Relaxed crystal structures

PbGeTeO6 (P312), relaxed in HSE06:
{"group": "P312", "cell": {"a": 5.09, "c": 5.511}, "sites": [["Pb", "1a", 0, 0, 0], ["Ge", "1d", "1/3", "2/3", 0.5], ["Te", "1f", "2/3", "1/3", 0.5], ["O", "6l", 0.3802, -0.0031, 0.6935]]}

BiHfSbO6 (P312), relaxed in HSE06:
{"group": "P312", "cell": {"a": 5.391, "c": 4.942}, "sites": [["Bi", "1a", 0, 0, 0], ["Hf", "1d", "1/3", "2/3", 0.5], ["Sb", "1f", "2/3", "1/3", 0.5], ["O", "6l", 0.3704, 0.0137, 0.7198]]}

LuGaTeO6 (P312), relaxed in HSE06:
{"group": "P312", "cell": {"a": 5.079, "c": 4.802}, "sites": [["Lu", "1a", 0, 0, 0], ["Ga", "1d", "1/3", "2/3", 0.5], ["Te", "1f", "2/3", "1/3", 0.5], ["O", "6l", 0.3641, 0.0097, 0.7214]]}

Lu2TeO6 (P312), relaxed in HSE06:
{"group": "P312", "cell": {"a": 5.39, "c": 4.706}, "sites": [["Lu", "1a", 0, 0, 0], ["Lu", "1d", "1/3", "2/3", 0.5], ["Te", "1f", "2/3", "1/3", 0.5], ["O", "6l", 0.3674, 0.0385, 0.7278]]}

LuGeSbO6 (P312), relaxed in HSE06:
{"group": "P312", "cell": {"a": 5.054, "c": 4.808}, "sites": [["Lu", "1a", 0, 0, 0], ["Ge", "1d", "1/3", "2/3", 0.5], ["Sb", "1f", "2/3", "1/3", 0.5], ["O", "6l", 0.3551, -0.0112, 0.7202]]}

LuHfSbO6 (P312), relaxed in HSE06:
{"group": "P312", "cell": {"a": 5.312, "c": 4.753}, "sites": [["Lu", "1a", 0, 0, 0], ["Hf", "1d", "1/3", "2/3", 0.5], ["Sb", "1f", "2/3", "1/3", 0.5], ["O", "6l", 0.3592, 0.0141, 0.7274]]}

LuGaWO6 (P312), relaxed in r2SCAN:
{"group": "P312", "cell": {"a": 5.074, "c": 4.768}, "sites": [["Lu", "1a", 0, 0, 0], ["Ga", "1d", "1/3", "2/3", 0.5], ["W", "1f", "2/3", "1/3", 0.5], ["O", "6l", 0.3628, 0.0086, 0.7235]]}

LuAlWO6 (P312), relaxed in HSE06:
{"group": "P312", "cell": {"a": 4.984, "c": 4.791}, "sites": [["Lu", "1a", 0, 0, 0], ["Al", "1d", "1/3", "2/3", 0.5], ["W", "1f", "2/3", "1/3", 0.5], ["O", "6l", 0.3625, -0.0009, 0.7179]]}

LuGaWO6 (P312), relaxed in HSE06:
{"group": "P312", "cell": {"a": 5.07, "c": 4.794}, "sites": [["Lu", "1a", 0, 0, 0], ["Ga", "1d", "1/3", "2/3", 0.5], ["W", "1f", "2/3", "1/3", 0.5], ["O", "6l", 0.3644, 0.01, 0.7216]]}

LuGeTaO6 (P312), relaxed in HSE06:
{"group": "P312", "cell": {"a": 5.072, "c": 4.79}, "sites": [["Lu", "1a", 0, 0, 0], ["Ge", "1d", "1/3", "2/3", 0.5], ["Ta", "1f", "2/3", "1/3", 0.5], ["O", "6l", 0.3545, -0.0123, 0.7203]]}
